Relaxed crystal structures

LiAsF6 (Fm-3m), relaxed in r2SCAN:
{"group": "Fm-3m", "cell": {"a": 7.521}, "sites": [["Li", "4a", 0, 0, 0], ["As", "4b", 0.5, 0.5, 0.5], ["F", "24e", 0.2686, 0, 0]]}

NaAsF6 (I4/m), relaxed in r2SCAN:
{"group": "I4/m", "cell": {"a": 5.568, "c": 8.03}, "sites": [["As", "2a", 0, 0, 0], ["Na", "2b", 0, 0, 0.5], ["F", "4e", 0, 0, 0.217], ["F", "8h", 0.2676, 0.1624, 0]]}

NaAsF6 (R-3), relaxed in HSE06:
{"group": "R-3", "cell": {"a": 5.536, "c": 14.03}, "sites": [["As", "3a", 0, 0, 0], ["Na", "3b", 0, 0, 0.5], ["F", "18f", 0.2185, 0.2809, 0.0712]]}

KAsF6 (R-3), relaxed in r2SCAN:
{"group": "R-3", "cell": {"a": 5.362, "c": 15.021}, "sites": [["As", "3a", 0, 0, 0], ["K", "3b", 0, 0, 0.5], ["F", "18f", 0.2936, 0.2238, 0.0673]]}

NaAsF6 (R3), relaxed in r2SCAN:
{"group": "R3", "cell": {"a": 5.197, "c": 15.642}, "sites": [["As", "3a", 0, 0, 0], ["Na", "3a", 0, 0, 0.1942], ["F", "9b", 0.2785, 0.2674, 0.9346], ["F", "9b", 0.7234, 0.7346, 0.0656]]}

NaAsF6 (Cm), relaxed in r2SCAN:
{"group": "Cm", "cell": {"a": 7.043, "b": 7.731, "c": 5.374, "beta": 121.14}, "sites": [["As", "2a", 0, 0, 0], ["Na", "2a", 0.5285, 0, 0.173], ["F", "2a", 0.1427, 0, 0.8151], ["F", "2a", 0.2564, 0, 0.3251], ["F", "2a", 0.8604, 0, 0.1889], ["F", "2a", 0.7468, 0, 0.6707], ["F", "4b", -0.0012, 0.2261, 0.0005]]}

NaAsF6 (P1), relaxed in r2SCAN:
{"group": "P1", "cell": {"a": 5.126, "b": 5.227, "c": 5.054, "alpha": 101.95, "beta": 120.03, "gamma": 95.08}, "sites": [["As", "1a", 0, 0, 0], ["Na", "1a", 0.5365, 0.5199, 0.1585], ["F", "1a", 0.0521, 0.2052, 0.7905], ["F", "1a", 0.3296, 0.2099, 0.347], ["F", "1a", 0.9518, 0.7957, 0.2122], ["F", "1a", 0.6726, 0.7925, 0.6481], ["F", "1a", 0.7686, 0.1953, 1.0672], ["F", "1a", 0.2284, 0.7997, -0.0688]]}

NaAsF6 (C2), relaxed in r2SCAN:
{"group": "C2", "cell": {"a": 4.966, "b": 9.16, "c": 5.783, "beta": 119.93}, "sites": [["As", "2a", 0, 0, 0], ["Na", "2b", 0, 0.7027, 0.5], ["F", "4c", 0.403, 0.0033, 0.2028], ["F", "4c", -0.0192, 0.1353, 0.2057], ["F", "4c", -0.0274, 0.8654, 0.2001]]}
